Relaxed structures from a DFT study of the etch step (*O)3Si(OH) + HF(g) + NH3(g) → (*O)2SiF(OH) + *OH + NH3(g) (HF breaking the Si-O back bond, with NH3 as the proton's relay) on amorphous SiO2 with 4.1 OH per nm²

They can include metastable forms and reference structures, such as a clean host or a free molecule. Learned potentials proposed many of the starting structures, and made any amorphous part.

A slab (FH16NO60Si29), relaxed in r2SCAN+rVV10 with the first 34 atoms held:
107
Lattice="12.0481 0 0 -0.1842 12.0409 0 0 0 25" pbc="T T F"
H 6.495 8.504 6
H 1.397 2.37 6.221
H 5.891 4.253 6.189
H 11.44 11.547 6.235
O 0.269 11.591 6.618
O 0.771 2.226 6.933
O 8.161 3.645 7.092
H 10.633 4.226 7.212
Si 6.606 3.958 7.436
Si 6.571 8.685 7.449
Si 0.771 0.764 7.654
O 7.192 10.182 7.744
H 2.94 4.14 7.884
Si 9.444 3.98 8.027
O 5.941 2.668 8.148
O 7.549 7.546 8.092
O 5.076 8.57 8.086
O 2.237 0.405 8.21
O 6.488 5.182 8.481
O 9.145 0.083 8.704
O 11.695 0.874 8.784
O 9.067 5.368 8.81
O 3.884 10.753 8.875
O 9.703 2.679 8.951
Si 7.654 6.183 8.968
Si 7.948 10.878 9.001
Si 3.326 0.06 9.347
Si 10.2 1.178 9.301
Si 4.285 9.267 9.312
O 8.806 9.659 9.647
O 2.968 8.441 9.835
O 6.863 11.426 10.101
O 5.329 9.28 10.562
O 2.308 11.819 10.685
Si 3.011 4.293 9.33
O 3.003 5.888 9.473
O 4.47 1.164 9.659
Si 5.364 2.514 9.666
O 4.383 3.747 9.991
O 1.803 3.576 10.139
O 7.314 6.421 10.533
Si 2.838 7.024 10.579
O 6.532 2.616 10.8
O 10.349 1.101 10.903
Si 9.198 9.472 11.215
O 1.397 6.802 11.287
O 10.68 10.002 11.501
O 11.731 3.286 11.551
O 4.127 7.029 11.586
Si 1.3 3.317 11.661
O 8.999 7.958 11.714
Si 7.107 11.488 11.705
O 9.039 3.181 11.775
Si 10.454 2.37 11.916
Si 4.959 8.404 11.911
Si 7.609 2.432 12.002
Si 7.656 7.079 11.962
Si 2.007 0.288 12.14
O 7.962 0.858 12.052
O 8.173 10.354 12.102
O 1.956 1.923 12.213
O 0.326 11.803 12.37
O 6.401 7.982 12.497
O 1.72 4.589 12.61
O 5.863 11.312 12.722
Si 1.175 6.128 12.759
Si 11.418 10.594 12.813
O 3.972 9.26 12.853
O 7.943 6.026 13.149
O 11.712 6.157 13.35
O 2.764 11.628 13.264
O 10.724 1.841 13.407
O 0.232 9.345 13.364
O 7.099 2.771 13.501
O 1.969 7.198 13.708
O 10.338 11.245 13.861
Si 3.368 10.284 13.957
H 4.162 4.897 14.101
Si 1.166 8.472 14.368
Si 5.96 11.265 14.374
Si 10.305 0.71 14.483
H 8.015 10.366 14.486
Si 8.273 6.395 14.71
O 9.7 7.176 14.747
O 6.242 0.721 14.933
O 8.769 1.048 14.86
Si 7.36 1.88 14.866
Si 11.207 6.607 14.855
O 2.287 9.506 14.886
O 7.132 10.244 14.857
O 4.575 10.68 14.937
N 4.026 4.947 15.106
H 7.002 8.202 15.181
H 2.697 4.854 15.387
H 4.427 5.826 15.419
O 7.087 7.257 15.378
O 0.14 7.788 15.418
H 4.571 4.199 15.526
F 1.634 4.782 15.564
O 8.45 5.021 15.567
O 11.271 0.745 15.774
H 9.367 4.89 15.876
O 11.153 5.331 15.856
H -0.009 4.928 15.968
O 7.151 2.818 16.145
H 7.554 3.708 16.061
H 11.286 1.524 16.331

A slab (FH16NO60Si29), relaxed in r2SCAN+rVV10 with the first 34 atoms held:
107
Lattice="12.0481 0 0 -0.1842 12.0409 0 0 0 25" pbc="T T F"
H 6.495 8.504 6
H 1.397 2.37 6.221
H 5.891 4.253 6.189
H 11.44 11.547 6.235
O 0.269 11.591 6.618
O 0.771 2.226 6.933
O 8.161 3.645 7.092
H 10.633 4.226 7.212
Si 6.606 3.958 7.436
Si 6.571 8.685 7.449
Si 0.771 0.764 7.654
O 7.192 10.182 7.744
H 2.94 4.14 7.884
Si 9.444 3.98 8.027
O 5.941 2.668 8.148
O 7.549 7.546 8.092
O 5.076 8.57 8.086
O 2.237 0.405 8.21
O 6.488 5.182 8.481
O 9.145 0.083 8.704
O 11.695 0.874 8.784
O 9.067 5.368 8.81
O 3.884 10.753 8.875
O 9.703 2.679 8.951
Si 7.654 6.183 8.968
Si 7.948 10.878 9.001
Si 3.326 0.06 9.347
Si 10.2 1.178 9.301
Si 4.285 9.267 9.312
O 8.806 9.659 9.647
O 2.968 8.441 9.835
O 6.863 11.426 10.101
O 5.329 9.28 10.562
O 2.308 11.819 10.685
Si 3.016 4.294 9.331
O 3.009 5.891 9.465
O 4.469 1.165 9.657
Si 5.365 2.513 9.665
O 4.389 3.75 9.991
O 1.812 3.591 10.156
O 7.311 6.42 10.533
Si 2.841 7.022 10.573
O 6.535 2.608 10.795
O 10.348 1.096 10.902
Si 9.196 9.468 11.217
O 1.397 6.801 11.277
O 11.73 3.283 11.537
O 10.675 10 11.514
O 4.128 7.025 11.582
Si 1.296 3.315 11.671
O 8.998 7.953 11.711
Si 7.105 11.483 11.705
O 9.039 3.177 11.762
Si 10.454 2.369 11.91
Si 4.961 8.404 11.909
Si 7.611 2.427 11.997
Si 7.659 7.071 11.965
Si 2.005 0.283 12.143
O 7.962 0.852 12.061
O 8.168 10.347 12.102
O 1.95 1.919 12.216
O 0.323 11.799 12.372
O 6.397 7.972 12.497
O 1.689 4.589 12.636
Si 1.146 6.132 12.741
O 5.858 11.3 12.717
Si 11.408 10.599 12.826
O 3.969 9.246 12.857
O 7.931 6.012 13.147
O 11.692 6.177 13.336
O 2.758 11.613 13.263
O 10.727 1.848 13.401
O 0.223 9.349 13.382
O 7.105 2.776 13.491
H 4.82 5.479 13.639
O 1.954 7.175 13.718
O 10.329 11.261 13.869
Si 3.368 10.275 13.961
Si 1.152 8.464 14.379
Si 5.963 11.262 14.369
Si 10.318 0.731 14.494
H 8.027 10.384 14.49
N 4.661 5.729 14.61
H 3.736 6.149 14.661
Si 8.283 6.366 14.717
O 9.693 7.177 14.734
O 6.261 0.721 14.912
O 8.792 1.097 14.897
Si 7.368 1.89 14.858
H 5.355 6.433 14.871
Si 11.193 6.587 14.865
O 2.292 9.483 14.886
O 7.143 10.247 14.852
O 4.58 10.674 14.934
H 7.098 8.243 15.204
O 7.099 7.282 15.345
H 4.792 4.727 15.381
O 0.139 7.764 15.424
O 8.542 5.038 15.571
O 11.305 0.758 15.767
H 7.95 4.272 15.79
O 11.269 5.311 15.843
H 10.39 4.935 16.017
O 7.215 2.889 16.108
F 4.946 3.839 16.09
H 6.263 3.259 16.198
H 11.353 1.54 16.319

A slab (FH13O60Si29), relaxed in r2SCAN+rVV10 with the first 34 atoms held:
103
Lattice="12.0481 0 0 -0.1842 12.0409 0 0 0 25" pbc="T T F"
H 6.495 8.504 6
H 1.397 2.37 6.221
H 5.891 4.253 6.189
H 11.44 11.547 6.235
O 0.269 11.591 6.618
O 0.771 2.226 6.933
O 8.161 3.645 7.092
H 10.633 4.226 7.212
Si 6.606 3.958 7.436
Si 6.571 8.685 7.449
Si 0.771 0.764 7.654
O 7.192 10.182 7.744
H 2.94 4.14 7.884
Si 9.444 3.98 8.027
O 5.941 2.668 8.148
O 7.549 7.546 8.092
O 5.076 8.57 8.086
O 2.237 0.405 8.21
O 6.488 5.182 8.481
O 9.145 0.083 8.704
O 11.695 0.874 8.784
O 9.067 5.368 8.81
O 3.884 10.753 8.875
O 9.703 2.679 8.951
Si 7.654 6.183 8.968
Si 7.948 10.878 9.001
Si 3.326 0.06 9.347
Si 10.2 1.178 9.301
Si 4.285 9.267 9.312
O 8.806 9.659 9.647
O 2.968 8.441 9.835
O 6.863 11.426 10.101
O 5.329 9.28 10.562
O 2.308 11.819 10.685
Si 2.957 4.273 9.35
O 3.001 5.869 9.49
Si 5.347 2.512 9.642
O 4.483 1.147 9.659
O 4.319 3.696 10.011
O 1.719 3.589 10.179
O 7.335 6.435 10.535
Si 2.875 7.021 10.589
O 6.598 2.652 10.659
O 10.275 1.062 10.907
Si 9.257 9.495 11.201
O 1.462 6.764 11.339
O 10.801 9.875 11.419
O 4.171 7.043 11.576
Si 1.27 3.258 11.713
O 9.004 8 11.726
Si 7.147 11.516 11.711
O 11.706 3.111 11.777
O 9.025 3.156 11.907
Si 4.99 8.418 11.924
Si 10.371 2.225 12.037
Si 7.531 2.511 11.97
Si 7.676 7.106 11.962
Si 2.035 0.262 12.147
O 7.816 0.941 12.147
O 8.342 10.505 12.068
O 1.997 1.894 12.242
O 0.349 11.76 12.307
O 6.441 8.029 12.494
O 1.726 4.511 12.674
Si 11.628 10.397 12.701
O 5.926 11.233 12.739
Si 1.244 6.076 12.796
O 4.023 9.258 12.897
O 7.959 6.053 13.144
O 0.581 9.204 13.12
O 6.727 3.064 13.259
O 2.769 11.598 13.273
O 11.777 6.133 13.363
O 10.443 1.533 13.491
H 3.872 3.148 13.831
O 2.088 7.052 13.798
O 10.651 10.882 13.905
Si 3.43 10.297 13.989
O 4.316 2.406 14.25
Si 1.321 8.403 14.337
Si 6.023 11.378 14.382
Si 10.72 0.33 14.545
Si 5.906 2.397 14.479
Si 8.291 6.427 14.708
O 9.748 7.142 14.734
O 6.388 0.898 14.794
Si 11.259 6.61 14.857
O 2.386 9.466 14.921
O 4.616 10.823 14.938
O 7.202 10.475 15.005
H 7.178 8.336 15.199
H 8.032 10.939 15.226
H 0.399 1.541 15.335
O 0.178 7.843 15.337
O 0.023 0.661 15.375
O 7.177 7.383 15.365
O 9.425 0.159 15.528
O 8.456 5.054 15.561
H 7.679 4.511 15.735
F 6.292 3.264 15.758
O 11.362 5.376 15.897
H 9.137 0.901 16.063
H 10.508 4.985 16.12

A slab (FH13O60Si29), relaxed in r2SCAN+rVV10 with the first 34 atoms held:
103
Lattice="12.0481 0 0 -0.1842 12.0409 0 0 0 25" pbc="T T F"
H 6.495 8.504 6
H 1.397 2.37 6.221
H 5.891 4.253 6.189
H 11.44 11.547 6.235
O 0.269 11.591 6.618
O 0.771 2.226 6.933
O 8.161 3.645 7.092
H 10.633 4.226 7.212
Si 6.606 3.958 7.436
Si 6.571 8.685 7.449
Si 0.771 0.764 7.654
O 7.192 10.182 7.744
H 2.94 4.14 7.884
Si 9.444 3.98 8.027
O 5.941 2.668 8.148
O 7.549 7.546 8.092
O 5.076 8.57 8.086
O 2.237 0.405 8.21
O 6.488 5.182 8.481
O 9.145 0.083 8.704
O 11.695 0.874 8.784
O 9.067 5.368 8.81
O 3.884 10.753 8.875
O 9.703 2.679 8.951
Si 7.654 6.183 8.968
Si 7.948 10.878 9.001
Si 3.326 0.06 9.347
Si 10.2 1.178 9.301
Si 4.285 9.267 9.312
O 8.806 9.659 9.647
O 2.968 8.441 9.835
O 6.863 11.426 10.101
O 5.329 9.28 10.562
O 2.308 11.819 10.685
Si 2.95 4.271 9.353
O 2.979 5.868 9.499
Si 5.345 2.517 9.644
O 4.482 1.149 9.66
O 4.321 3.704 10.001
O 1.72 3.584 10.188
O 7.352 6.431 10.542
Si 2.866 7.024 10.594
O 6.593 2.661 10.67
O 10.27 1.04 10.903
Si 9.262 9.5 11.197
O 1.454 6.79 11.354
O 10.81 9.878 11.388
O 4.167 7.043 11.577
Si 1.277 3.254 11.727
O 9.015 8.008 11.734
Si 7.147 11.514 11.711
O 11.715 3.072 11.782
O 9.044 3.136 11.91
Si 4.987 8.416 11.919
Si 10.383 2.191 12.042
Si 7.539 2.51 11.968
Si 7.683 7.116 11.965
Si 2.043 0.275 12.146
O 8.348 10.508 12.068
O 7.817 0.938 12.151
O 2.026 1.899 12.241
O 0.355 11.769 12.297
O 6.442 8.04 12.48
O 1.677 4.527 12.672
Si 11.651 10.391 12.66
O 5.926 11.237 12.742
Si 1.216 6.082 12.798
O 4.016 9.254 12.895
O 0.628 9.208 13.054
O 7.962 6.102 13.185
O 6.766 3.054 13.282
O 11.733 6.168 13.349
O 2.781 11.613 13.275
O 10.44 1.472 13.483
O 2.051 7.045 13.827
O 10.685 10.825 13.893
Si 3.436 10.303 13.98
Si 1.314 8.426 14.31
Si 6.014 11.403 14.381
Si 10.757 0.282 14.529
Si 8.203 6.545 14.748
O 6.298 0.918 14.805
Si 6.696 2.468 14.785
Si 11.255 6.65 14.841
O 9.724 7.116 14.83
O 2.371 9.489 14.914
O 4.623 10.808 14.939
O 7.221 10.529 15.001
H 7.237 8.575 15.13
H 8.055 10.996 15.219
O 0.087 0.729 15.26
O 7.162 7.625 15.309
O 0.125 7.935 15.301
F 8.201 2.523 15.372
O 9.504 0.116 15.567
H 8.615 4.52 15.616
O 5.737 3.309 15.749
O 7.982 5.239 15.695
H 9.089 0.945 15.835
O 11.479 5.371 15.816
H 0.445 0.166 15.948
H 6.054 4.201 15.942
H 11.45 5.508 16.764

A slab (FH13O60Si29), relaxed in r2SCAN+rVV10 with the first 34 atoms held:
103
Lattice="12.0481 0 0 -0.1842 12.0409 0 0 0 25" pbc="T T F"
H 6.495 8.504 6
H 1.397 2.37 6.221
H 5.891 4.253 6.189
H 11.44 11.547 6.235
O 0.269 11.591 6.618
O 0.771 2.226 6.933
O 8.161 3.645 7.092
H 10.633 4.226 7.212
Si 6.606 3.958 7.436
Si 6.571 8.685 7.449
Si 0.771 0.764 7.654
O 7.192 10.182 7.744
H 2.94 4.14 7.884
Si 9.444 3.98 8.027
O 5.941 2.668 8.148
O 7.549 7.546 8.092
O 5.076 8.57 8.086
O 2.237 0.405 8.21
O 6.488 5.182 8.481
O 9.145 0.083 8.704
O 11.695 0.874 8.784
O 9.067 5.368 8.81
O 3.884 10.753 8.875
O 9.703 2.679 8.951
Si 7.654 6.183 8.968
Si 7.948 10.878 9.001
Si 3.326 0.06 9.347
Si 10.2 1.178 9.301
Si 4.285 9.267 9.312
O 8.806 9.659 9.647
O 2.968 8.441 9.835
O 6.863 11.426 10.101
O 5.329 9.28 10.562
O 2.308 11.819 10.685
Si 2.953 4.268 9.353
O 2.972 5.867 9.491
Si 5.349 2.515 9.64
O 4.48 1.149 9.661
O 4.326 3.705 10.003
O 1.726 3.581 10.192
O 7.352 6.461 10.532
O 6.63 2.651 10.608
Si 2.858 7.02 10.588
O 10.253 1.018 10.904
Si 9.273 9.536 11.199
O 1.451 6.792 11.353
O 10.829 9.88 11.393
O 4.165 7.032 11.565
Si 1.289 3.251 11.733
Si 7.154 11.562 11.71
O 11.731 3.038 11.781
O 8.975 8.065 11.784
O 9.061 3.129 11.857
Si 4.978 8.406 11.912
Si 10.381 2.183 12.031
Si 7.522 2.581 11.96
Si 7.673 7.123 11.961
O 8.416 10.613 12.054
Si 2.064 0.279 12.155
O 7.676 1.001 12.222
O 2.053 1.903 12.247
O 0.372 11.787 12.327
O 6.416 7.997 12.51
O 1.669 4.533 12.674
Si 11.651 10.414 12.675
Si 1.213 6.092 12.803
O 5.995 11.105 12.751
O 4.004 9.241 12.887
O 7.956 6.005 13.095
O 0.629 9.234 13.069
O 6.778 3.333 13.178
H 6.931 4.289 13.186
O 2.818 11.617 13.279
O 11.737 6.192 13.356
O 10.404 1.477 13.48
O 2.055 7.062 13.822
O 10.653 10.851 13.888
Si 3.447 10.294 13.982
Si 1.312 8.436 14.316
Si 6.157 11.01 14.379
Si 10.715 0.306 14.546
H 8.054 9.833 14.569
Si 8.338 6.243 14.685
O 9.696 7.135 14.738
O 7.128 9.779 14.833
Si 11.243 6.674 14.857
O 2.376 9.496 14.919
O 4.673 10.73 14.941
O 6.897 0.349 15.005
O 0.04 0.732 15.289
O 8.725 4.822 15.343
H 6.943 7.892 15.284
O 0.118 7.956 15.298
H 8.157 4.045 15.36
O 7.129 6.958 15.463
O 9.485 0.203 15.592
H 0.333 0.225 16.048
H 10.704 4.897 16.025
O 11.447 5.51 15.952
Si 8.05 0.733 16.067
F 8.055 2.319 16.114
O 7.804 0.14 17.543
H 6.956 0.267 17.971
